Relaxed structures: amorphous Ta55Al18Nb16Hf11 oxide

A learned potential made each cell by melting and quenching, and DFT then relaxed it at 0 K.

A cell of the glass, with its volume free (Al6Hf3Nb5O70Ta17), relaxed in r2SCAN+rVV10:
101
Lattice="10.9843 0 0 0 10.9843 0 0 0 10.9843" pbc="T T T"
O 0.052 1.116 0.232
O 6.664 5.581 0.473
O 8.821 9.488 0.453
O 9.776 7.04 0.568
O 0.957 9.424 0.637
O 9.931 3.94 0.806
O 4.022 5.741 0.813
O 5.192 10.452 0.759
O 1.297 5.53 0.918
Ta 2.785 4.388 1.04
Al 10.549 5.531 1.036
Nb 6.849 9.29 0.988
O 3.943 2.812 1.088
Al 3.699 7.443 1.093
O 8.748 1.149 1.2
O 5.357 7.961 1.297
Ta 4.334 1.141 1.814
O 2.41 10.982 1.795
O 6.089 1.645 1.931
Hf 10.28 2.369 1.854
Al 6.276 6.541 1.922
O 1.313 3.021 2.092
O 7.639 7.662 2.078
Al 9.391 7.581 2.374
O 2.668 7.958 2.411
O 7.328 10.287 2.43
Ta 1.446 9.316 2.55
Al 7.607 1.062 2.61
O 10.159 5.932 2.759
O 10.738 8.681 2.765
O 3.231 4.502 3.012
O 8.633 2.574 3.205
O 10.722 0.873 3.352
O 3.436 1.899 3.402
O 5.311 6.268 3.374
O 6.393 4.107 3.471
O 4.741 10.858 3.746
Ta 1.934 3.255 3.91
O 1.796 10.248 4.241
O 9.135 7.46 4.284
Al 3.116 0.487 4.443
O 7.079 1.145 4.39
O 0.323 4.134 4.391
Nb 4.855 4.856 4.498
Ta 7.429 3.087 4.649
Ta 10.204 5.817 4.694
O 1.719 1.689 5.047
Ta 0.112 0.362 5.105
O 8.685 4.652 5.059
O 3.061 4.191 5.314
O 5.471 3.035 5.42
O 0.986 6.488 5.35
O 10.22 9.725 5.417
Ta 5.883 10.804 5.4
O 7.51 9.77 5.497
O 3.857 6.48 5.701
O 3.856 0.171 6.013
O 5.992 5.38 6.03
Ta 8.838 8.516 6.045
O 5.238 8.992 6.045
O 9.989 1.603 6.095
Ta 2.229 5.628 6.415
O 9.671 6.557 6.457
O 7.268 7.268 6.54
O 7.641 3.155 6.679
Ta 5.376 7.267 6.686
O 6.079 1.013 6.848
O 1.175 10.932 6.803
Hf 8.134 5.286 7.088
O 1.37 4.096 7.167
O 2.737 8.644 7.358
Nb 5.8 2.943 7.496
Nb 2.798 10.556 7.486
O 4.064 3.726 7.717
Nb 9.92 2.4 7.837
O 9.693 4.187 7.845
O 8.997 8.764 7.855
O 2.479 6.254 8.182
O 3.053 1.335 8.346
Ta 2.357 3.067 8.465
O 6.631 4.594 8.495
O 5.298 6.993 8.543
O 0.577 2.136 8.637
O 4.652 10.156 8.637
O 8.456 6.305 8.976
Ta 2.053 7.937 9.045
O 8.786 1.599 9.09
O 5.69 2.028 9.178
O 0.28 7.592 9.272
O 1.95 10.03 9.314
O 10.233 10.16 9.57
Ta 6.717 6.238 9.73
Hf 9.39 8.179 9.827
Ta 5.217 0.322 9.884
O 2.414 3.742 10.158
O 7.191 8.033 10.258
O 7.101 10.791 10.269
Ta 9.065 0.259 10.488
O 3.097 7.936 10.545
O 3.485 0.788 10.769
Ta 1.612 0.027 10.941

A cell of the glass, with its volume free (Al5Hf4Nb5O68Ta16), relaxed in r2SCAN+rVV10:
98
Lattice="10.8811 0 0 0 10.8811 0 0 0 10.8811" pbc="T T T"
O 8.581 2.916 0.246
O 2.096 4.96 0.353
O 1.085 7.54 0.447
Ta 1.509 9.59 0.56
Ta 8.633 10.199 0.644
O 10.381 9.695 0.744
O 3.178 10.692 0.829
O 3.983 6.354 0.982
O 3.575 3.053 1.06
O 10.395 5.201 1.182
O 7.229 0.915 1.355
Nb 6.987 2.937 1.351
Ta 2.688 1.437 1.619
Hf 10.116 3.287 1.594
O 1.106 0.228 1.922
Ta 3.555 4.781 1.885
Ta 0.262 6.683 2.018
O 1.147 2.614 2.298
O 5.446 4.344 2.295
O 9.709 7.73 2.33
O 8.236 4.169 2.373
O 7.994 9.741 2.464
O 9.348 1.4 2.615
O 1.891 5.569 2.766
O 1.474 8.308 2.786
O 6.457 2.245 3.154
O 3.436 1.281 3.302
Ta 7.488 0.557 3.424
Hf 0.149 0.985 3.649
O 10.341 3.549 3.742
Al 8.853 8.577 3.702
O 10.254 9.956 3.659
O 3.333 4.074 3.812
O 10.71 5.854 3.867
O 8.059 6.782 3.871
O 5.802 10.765 3.932
Ta 8.796 5.14 4.059
Ta 1.252 4.314 4.189
Hf 5.38 3.65 4.262
Ta 0.868 8.922 4.426
O 1.722 10.6 4.581
O 5.473 7.991 4.84
O 1.434 2.301 4.924
O 7.478 3.919 4.866
O 7.922 9.771 4.868
O 7.997 1.405 5.184
O 5.558 5.328 5.242
O 9.997 8.051 5.173
Ta 3.178 1.138 5.276
O 4.578 2.33 5.562
O 1.701 7.776 5.633
Nb 5.763 9.694 5.551
O 10.398 0.532 5.77
O 4.035 10.453 5.779
O 1.305 5 5.904
O 9.181 5.305 6.119
O 10.305 3.099 6.332
Ta 5.497 6.768 6.378
O 7.422 7.359 6.424
Ta 8.631 10.806 6.533
Al 0.517 1.758 6.608
Hf 8.266 3.134 6.569
O 3.686 6.194 6.732
Ta 9.214 7.395 6.899
O 2.193 1.196 7.007
O 6.76 10.466 6.976
Al 10.65 4.656 7.175
O 4.981 8.554 7.206
Ta 2.001 6.755 7.286
O 9.343 9.271 7.397
O 0.009 6.452 7.56
O 8.561 1.425 7.721
O 6.63 3.522 7.778
O 2.405 8.481 7.924
O 1.111 4.01 8.241
O 5.982 6.169 8.284
O 0.241 1.412 8.403
O 9.283 3.813 8.429
O 8.569 7.018 8.716
Al 2.028 0.726 8.78
Ta 3.987 9.089 8.838
O 3.721 10.87 8.784
O 4.016 4.084 9.07
O 2.405 6.157 9.097
Nb 5.831 4.355 9.191
Nb 9.697 2.218 9.431
Nb 2.162 3.827 9.708
O 5.608 8.428 9.681
Ta 7.055 7.232 9.782
O 1.26 10.351 9.817
O 2.426 1.996 9.961
O 8.931 0.578 10.134
O 3.089 8.503 10.479
O 0.148 2.925 10.608
O 6.749 5.567 10.579
O 5.988 3.082 10.665
Al 2.628 6.769 10.735
O 7.921 8.641 10.804

A cell of the glass, with its volume free (Al6Hf3Nb5O70Ta17), relaxed in r2SCAN+rVV10:
101
Lattice="11.0277 0 0 0 11.0277 0 0 0 11.0277" pbc="T T T"
O 4.619 0.803 0.002
O 6.695 9.737 0.088
O 9.232 0.339 0.194
O 2.016 0.204 0.307
Ta 5.705 2.425 0.295
O 9.371 3.253 0.405
O 5.561 4.281 0.416
Al 6.236 5.853 0.624
O 0.852 3.819 0.822
O 3.989 9.342 0.778
O 4.935 6.951 0.894
Al 5.394 10.408 0.915
O 10.019 5.939 0.975
O 7.027 1.336 1.125
Ta 2.003 9.561 1.28
Nb 9.184 1.763 1.454
O 0.116 9.626 1.62
O 8.661 8.376 1.872
O 7.319 5.93 1.998
O 2.368 7.572 1.988
O 5.29 2.531 2.34
O 10.939 1.772 2.376
O 3.18 4.166 2.388
Ta 9.017 6.565 2.392
Ta 1.356 3.437 2.515
O 5.412 10.752 2.687
O 8.583 10.986 2.803
O 8.225 2.517 2.904
Ta 9.788 9.57 2.88
Nb 2.744 6.151 3.012
O 2.67 10.004 3.031
O 2.277 1.713 3.124
O 1.084 5.266 3.126
Hf 6.827 1.134 3.34
O 4.705 5.763 3.342
Ta 4.853 3.754 3.701
O 9.488 5.271 3.761
O 10.061 7.864 3.845
Al 4.266 9.942 3.805
O 5.044 8.372 4.114
Nb 0.889 1.119 4.193
O 10.95 10.579 4.178
O 0.357 3.098 4.331
O 5.846 2.341 4.71
Ta 5.906 6.801 4.66
O 7.715 7.162 4.678
O 6.203 4.749 4.824
O 2.691 6.797 4.771
O 3.381 3.452 4.858
O 7.312 0.162 5.089
Ta 9.998 4.238 5.217
O 8.647 3.057 5.417
O 4.052 10.737 5.399
Hf 9.573 7.448 5.836
O 0.379 5.883 5.915
O 1.486 1.427 5.992
O 0.44 8.458 6.069
Hf 6.816 3.327 6.328
O 8.767 9.169 6.34
O 5.329 6.767 6.441
Ta 1.81 7.334 6.38
O 9.17 5.46 6.538
Ta 3.272 2.514 6.554
O 9.862 0.561 6.825
Ta 7.847 10.723 6.787
O 3.155 8.586 6.91
O 4.933 3.065 7.017
O 10.848 3.575 7.011
O 6.047 9.974 7.248
Ta 4.208 10.149 7.203
O 7.414 1.664 7.31
O 2.337 3.637 7.629
O 3.65 0.962 7.7
Nb 10.915 1.722 7.725
O 6.865 4.74 7.74
Nb 10.92 5.381 7.923
O 7.455 7.453 7.91
O 1.677 6.262 8.027
O 10.141 7.205 7.964
Ta 5.863 6.239 8.225
O 4.328 5.11 8.611
O 1.268 1.077 8.87
O 8.079 10.862 8.864
Al 8.009 1.604 8.974
O 9.663 2.202 8.958
O 3.558 10.134 9.144
O 4.72 7.627 9.153
Ta 8.638 7.064 9.289
Ta 2.764 4.477 9.438
O 0.727 4.422 9.472
O 9.577 5.316 9.462
Ta 2.941 0.76 9.803
O 6.768 2.436 9.817
O 3.357 2.784 10.095
O 6.996 6.256 10.083
O 9.063 8.564 10.206
Al 8.23 10.105 10.485
O 2.855 5.87 10.682
Ta 3.712 7.668 10.713
O 1.929 8.463 10.72
Al 10.485 4.531 10.906

A cell of the glass, with its volume free (Al5Hf3Nb5O71Ta18), relaxed in r2SCAN+rVV10:
102
Lattice="11.1859 0 0 0 11.1859 0 0 0 11.1859" pbc="T T T"
Hf 6.634 7.652 0.026
O 5.273 3.041 0.27
Ta 3.583 6.46 0.367
O 1.484 10.69 0.353
O 4.115 0.387 0.554
O 7.744 6.115 0.626
Ta 10.31 3.183 0.965
O 4.906 7.728 0.989
O 8.323 3.666 1.066
O 0.899 3.899 1.096
Ta 9.483 8.77 1.121
O 6.828 0.738 1.258
O 11 7.673 1.253
O 7.442 9.116 1.265
O 3.685 4.937 1.532
Ta 0.795 5.976 1.483
O 2.177 1.831 1.74
O 2.397 7.217 1.805
Ta 2.571 11.129 1.785
O 10.1 5.168 1.865
O 6.355 4.869 2.138
O 3.301 9.435 2.278
Ta 8.245 5.356 2.438
O 9.41 10.1 2.483
Ta 2.369 3.477 2.637
Ta 7.583 10.794 2.585
O 10.311 2.425 2.706
O 8.907 7.36 2.694
Al 4.868 4.928 3.101
O 1.446 5.237 3.09
O 3.956 0.569 3.256
O 1.273 10.83 3.285
O 4.054 3.399 3.376
O 8.207 0.984 3.621
Ta 3.154 8.033 3.572
O 8.299 3.77 3.725
O 4.159 6.459 3.818
O 6.348 10.175 3.8
O 1.654 2.825 4.241
O 7.951 5.946 4.363
Ta 9.464 2.266 4.456
Ta 9.194 7.523 4.612
O 1.558 7.946 4.566
Ta 4.745 10.998 4.662
O 5.624 4.75 4.827
O 10.202 9.104 4.78
O 4.046 9.204 4.789
Ta 0.332 10.458 4.83
O 10.418 0.733 5.135
O 5.771 1.284 5.364
O 10.654 3.484 5.408
O 10.504 6.484 5.391
Nb 7.381 4.353 5.497
O 7.706 8.217 5.524
O 8.085 2.56 5.845
O 2.057 5.372 5.895
Al 0.997 6.808 5.855
Nb 1.28 3.458 5.996
O 3.629 0.448 6.201
O 3.527 3.347 6.278
Hf 4.182 5.374 6.301
O 1.311 10.331 6.345
O 1.306 1.799 6.747
O 3.75 7.396 6.741
Ta 4.772 2.01 6.852
O 6.057 3.62 6.992
O 6.183 6.362 6.99
O 8.314 4.697 7.096
Ta 7.058 8.038 7.304
O 6.265 9.729 7.324
O 1.06 7.509 7.489
Hf 2.242 0.333 7.825
O 6.576 1.452 7.85
O 0.687 4.042 7.925
O 8.871 8.144 7.901
O 9.445 2.396 8.234
Nb 7.651 3.111 8.182
O 4.228 5.183 8.221
Ta 2.749 7.973 8.16
O 3.008 9.773 8.436
Al 6.818 11.004 8.389
O 3.9 1.445 8.454
O 8.512 10.736 8.747
Al 5.689 5.883 8.838
O 0.125 10.166 8.966
Ta 11.045 2.902 9.079
O 6.381 7.576 9.191
Ta 9.627 9.376 9.199
O 1.057 1.336 9.317
O 7.039 4.733 9.267
O 3.427 7.302 9.774
O 6.041 10.926 9.925
O 7.282 2.527 10.082
O 10.341 4.093 10.324
Al 0.248 0.124 10.493
O 8.77 8.182 10.537
O 5.384 5.718 10.705
O 1.727 5.91 11.044
Nb 5.614 1.115 11.087
O 10.545 1.631 11.081
O 10.079 10.159 11.079
Nb 6.724 4.166 11.175

A cell of the glass, with its volume free (Al6Hf4Nb5O72Ta17), relaxed in r2SCAN+rVV10:
104
Lattice="11.2431 0 0 0 11.2431 0 0 0 11.2431" pbc="T T T"
O 8.221 9.26 0.026
O 1.895 9.553 0.038
O 4.371 0.462 0.116
O 3.733 2.782 0.363
O 10.941 0.144 0.471
O 6.5 2.199 0.62
O 10.189 5.468 0.655
O 7.191 7.159 0.737
Hf 3.829 5.926 0.763
O 10.41 8.489 0.813
O 5.594 4.863 0.863
O 2.182 7.087 1.13
Ta 1.082 8.563 1.342
Al 4.744 1.663 1.403
Ta 10.469 1.455 1.648
O 4.245 9.619 1.699
Ta 8.474 8.554 1.84
O 0.694 2.678 1.854
O 8.678 1.464 2.031
O 7.867 4.226 1.978
O 2.868 4.585 1.966
Nb 6.751 5.691 2.025
Al 7.357 2.552 2.325
Al 10.227 5.957 2.291
O 4.939 6.801 2.267
O 3.371 0.967 2.414
O 8.719 6.792 2.633
Al 5.149 8.459 2.649
O 6.841 8.912 2.682
O 1.715 9.604 2.764
O 5.808 1.795 2.853
O 9.435 9.756 2.937
Ta 1.578 3.86 3.025
O 0.113 7.205 2.989
O 11.094 4.757 3.254
Ta 3.344 10.633 3.289
O 10.8 0.747 3.569
O 6.465 5.447 3.988
O 4.215 8.784 4.146
O 7.547 2.837 4.229
O 7.852 0.23 4.324
O 2.026 2.591 4.348
O 2.057 5.305 4.457
Ta 9.543 10.786 4.531
O 4.996 11.137 4.486
Nb 0.595 6.324 4.656
Ta 6.289 1.33 4.826
O 2.281 11.138 4.757
O 5.247 2.954 5.314
O 9.691 8.907 5.349
Ta 1.101 1.276 5.375
Nb 6.611 4.228 5.397
O 10.755 2.448 5.626
O 1.163 7.857 5.634
O 11.208 10.888 5.737
O 10.625 5.442 5.773
Nb 4.928 9.254 5.881
O 6.78 9.337 5.958
O 8.365 4.134 6.531
O 7.064 1.458 6.583
Nb 0.202 9.15 6.586
O 8.929 10.823 6.684
O 8.15 6.988 6.811
Ta 10.281 3.809 6.85
O 4.676 7.774 6.92
Ta 8.365 8.812 6.906
O 4.15 10.517 6.924
O 1.895 1.193 7.032
O 6.079 5.058 6.985
O 0.86 4.038 7.418
Al 8.454 1.007 7.593
O 2.82 6.127 7.659
O 1.481 9.796 7.652
Al 2.708 11.018 7.731
O 10.239 8.467 7.832
O 9.97 2.044 8.098
Hf 7.698 5.504 8.151
O 9.76 4.868 8.517
O 3.188 3.153 8.725
Ta 2.154 4.664 8.653
Ta 4.164 7.066 8.743
O 7.969 9.045 8.771
O 6.192 6.864 8.908
O 3.336 8.615 9.105
O 7.967 1.026 9.298
O 5.194 1.9 9.269
O 10.409 10.706 9.333
O 3.188 11.201 9.373
O 7.279 4.003 9.48
Ta 10.756 1.265 9.845
O 8.707 6.854 9.788
O 1.305 1.708 9.936
O 0.064 7.438 9.917
Hf 9.838 8.9 9.942
Ta 6.802 2.3 10.02
O 0.842 4.821 9.991
O 3.48 5.609 9.984
Ta 3.373 1.776 10.093
Ta 10.435 5.824 10.113
O 5.85 9.722 10.127
Ta 6.76 8.135 10.302
Hf 3.911 9.791 10.807
O 4.809 7.588 10.857
O 10.001 2.41 11.124

A cell of the glass, with its volume free (Al6Hf3Nb5O70Ta17), relaxed in r2SCAN+rVV10:
101
Lattice="11.2252 0 0 0 11.2252 0 0 0 11.2252" pbc="T T T"
O 3.368 1.712 0.192
O 6.6 6.497 0.449
O 6.632 0.221 0.734
Ta 9.254 8.146 0.713
Nb 9.818 3.141 0.838
O 1.317 11.107 0.793
Nb 1.563 1.953 1.089
O 8.636 10.107 1.218
O 11.002 8.486 1.309
O 8.672 1.848 1.392
Al 2.462 7.126 1.373
O 2.352 8.878 1.38
O 3.998 6.272 1.512
O 4.155 10.921 1.498
O 2.258 3.58 1.601
O 4.98 3.772 1.705
O 9.878 4.609 2.033
Ta 5.861 6.273 2.095
O 8.688 7.179 2.18
O 11.16 2.137 2.347
Ta 7.771 0.333 2.485
Ta 2.526 10.433 2.488
O 7.269 4.994 2.793
O 1.876 6.293 2.786
O 2.108 1.118 2.901
O 6.026 7.898 2.931
Hf 3.217 4.692 2.994
O 6.77 1.696 3.31
O 9.492 0.312 3.384
Ta 9.153 5.738 3.455
O 7.205 10.102 3.544
O 0.868 10.302 3.582
Ta 0.036 0.783 3.726
Hf 6.085 3.565 3.678
O 4.956 5.35 3.73
O 3.484 9.331 3.652
O 10.741 6.547 3.993
O 4.165 2.879 4.09
Nb 6.94 8.498 4.594
O 2.121 4.654 4.682
O 8.041 7.021 4.674
O 9.134 4.29 4.754
Nb 1.265 6.302 4.817
O 4.393 11.096 5.121
O 2.547 7.595 5.326
O 10.995 1.427 5.431
Ta 3.873 1.608 5.491
O 5.303 8.195 5.545
Ta 3.662 9.181 5.52
O 6.618 3.858 5.576
O 2.128 1.37 5.834
O 7.406 9.57 6.147
O 8.499 1.792 6.258
Ta 8.3 3.646 6.351
O 0.5 5.874 6.425
O 2.141 9.9 6.472
O 4.636 2.195 7.068
Ta 0.612 1.516 7.244
O 1.224 3.217 7.453
O 9.168 4.901 7.489
O 4.479 9.95 7.453
O 10.408 10.978 7.577
O 6.781 0.575 7.747
Al 1.186 4.911 7.717
Ta 6.418 9.754 7.764
Ta 8.823 0.841 7.973
O 2.812 5.452 8.002
O 10.198 2.164 8.134
O 9.965 7.856 8.071
Al 5.886 1.997 8.249
O 7.262 3.143 8.217
Ta 2.563 9.959 8.327
O 1.777 0.556 8.39
O 6.51 8.085 8.424
O 2.888 8.094 8.521
Al 10.234 9.507 8.634
O 8.363 10.084 8.593
Ta 9.749 6.21 8.852
O 0.193 5.413 9.069
O 0.825 9.428 9.103
O 7.77 5.922 9.304
Ta 3.139 6.467 9.515
Al 7.537 4.212 9.619
O 4.888 6.779 9.839
O 6.073 10.4 9.82
O 8.511 0.971 9.897
O 5.156 1.786 9.875
Al 6.636 7.151 9.978
O 3.427 10.379 10.1
O 6.02 4.086 10.419
O 10.017 9.696 10.439
O 3.265 4.625 10.499
O 8.943 3.848 10.596
Ta 7.92 10.516 10.644
O 9.787 6.832 10.706
O 7.669 8.532 10.706
O 1.901 7.202 10.908
Nb 4.737 0.15 10.997
O 0.217 2.547 11.139
Ta 4.469 3.417 11.129
Hf 0.887 9.313 11.148
